Relaxed surfaces of InCuPt2 (P4/mmm)

Miller indices refer to the conventional cell with roughly a = 4.1 Å, c = 3.7 Å. A slab's termination, or an adsorbate's site, needn't be the most stable one. Unless it was free, the lattice is the bulk crystal's, which may come from another functional.

A (111) slab (4 Cu, 4 In and 8 Pt atoms), relaxed in RPBE:
16
Lattice="5.6315 0 0 2.6357 4.9766 0 0 0 21.2976" pbc="T T F"
In 5.561 3.348 6.924
Cu 1.463 0.881 7.244
Pt 4.282 0.834 7.296
Pt 2.742 3.394 7.296
In 3 1.806 9.538
Pt 5.826 1.832 9.479
Pt 4.346 4.291 9.479
Cu 7.103 4.276 9.515
In 0.356 0.214 11.76
Pt 3.162 0.188 11.819
Pt 1.646 2.706 11.819
Cu 4.52 2.721 11.783
Pt 4.705 1.186 14.002
Pt 3.25 3.603 14.002
Cu 1.893 1.14 14.054
In 6.062 3.649 14.374

A (111) slab with H added as an adsorbate (4 Cu, 1 H, 4 In and 8 Pt atoms), relaxed in RPBE with the first 8 atoms held:
17
Lattice="5.6315 0 0 2.6357 4.9766 0 0 0 21.2976" pbc="T T F"
In 5.561 3.348 5.674
Pt 4.282 0.834 6.046
Cu 1.463 0.881 5.994
Pt 2.742 3.394 6.046
Pt 5.826 1.832 8.229
Pt 4.346 4.291 8.229
In 3 1.806 8.288
Cu 7.103 4.276 8.265
In 0.336 0.202 10.507
Cu 4.515 2.717 10.549
Pt 3.153 0.188 10.57
Pt 1.643 2.697 10.569
Cu 1.935 1.161 12.815
Pt 4.722 1.198 12.823
Pt 3.272 3.606 12.82
In 6.069 3.65 13.099
H 0.379 0.226 13.652
